Relaxed structures: Im-3m Na(110) on Fm-3m Co2FeAl(110)

2 cells of Na(110) on 1 of Co2FeAl(110), with [001] along [1-10]; the film is strained by −4.6% and −4.6% in the plane and +3.5% along its normal. The learned potential PET-MAD placed the film on the substrate, for up to three pairs of terminations. DFT then relaxed up to 6 Å on each side of the interface, with the rest of the substrate held and the rest of the film rigid, and the same atoms of each slab alone.

The interface (Al6Co12Fe6Na8), relaxed in r2SCAN+rVV10:
32
Lattice="3.9907 0 0 0 5.6437 0 0 0 35.84" pbc="T T F"
Al 1.995 0 7.048
Co 0 1.411 7.048
Fe 1.995 2.822 7.048
Co 0 4.233 7.048
Fe 0 0 9.043
Co 1.995 1.411 9.043
Al 0 2.822 9.043
Co 1.995 4.233 9.043
Al 1.995 0 11.038
Co 0 1.411 11.038
Fe 1.995 2.822 11.038
Co 0 4.233 11.038
Fe 3.99 0 13.029
Co 1.995 1.413 13.041
Al 3.99 2.821 13.026
Co 1.994 4.23 13.041
Al 1.993 0.002 15.022
Co 3.99 1.416 15.034
Co 3.987 4.228 15.03
Fe 1.993 2.821 15.055
Fe 3.988 5.641 16.946
Al 3.988 2.825 17.042
Co 1.982 4.258 17.036
Co 2.003 1.386 17.053
Na 0.92 1.371 19.699
Na 2.855 4.264 19.69
Na 2.88 1.336 22.81
Na 0.874 4.153 22.792
Na 0.874 1.273 25.851
Na 2.869 4.095 25.851
Na 2.872 1.277 28.831
Na 0.877 4.099 28.831

The strained slab of Im-3m Na(110) alone (Na8), relaxed in r2SCAN+rVV10:
8
Lattice="3.9907 0 0 0 5.6437 0 0 0 22.4" pbc="T T F"
Na 0.863 1.278 6.625
Na 2.859 4.1 6.625
Na 2.857 1.277 9.679
Na 0.861 4.099 9.679
Na 0.862 1.271 12.703
Na 2.857 4.093 12.703
Na 2.86 1.275 15.683
Na 0.865 4.096 15.683
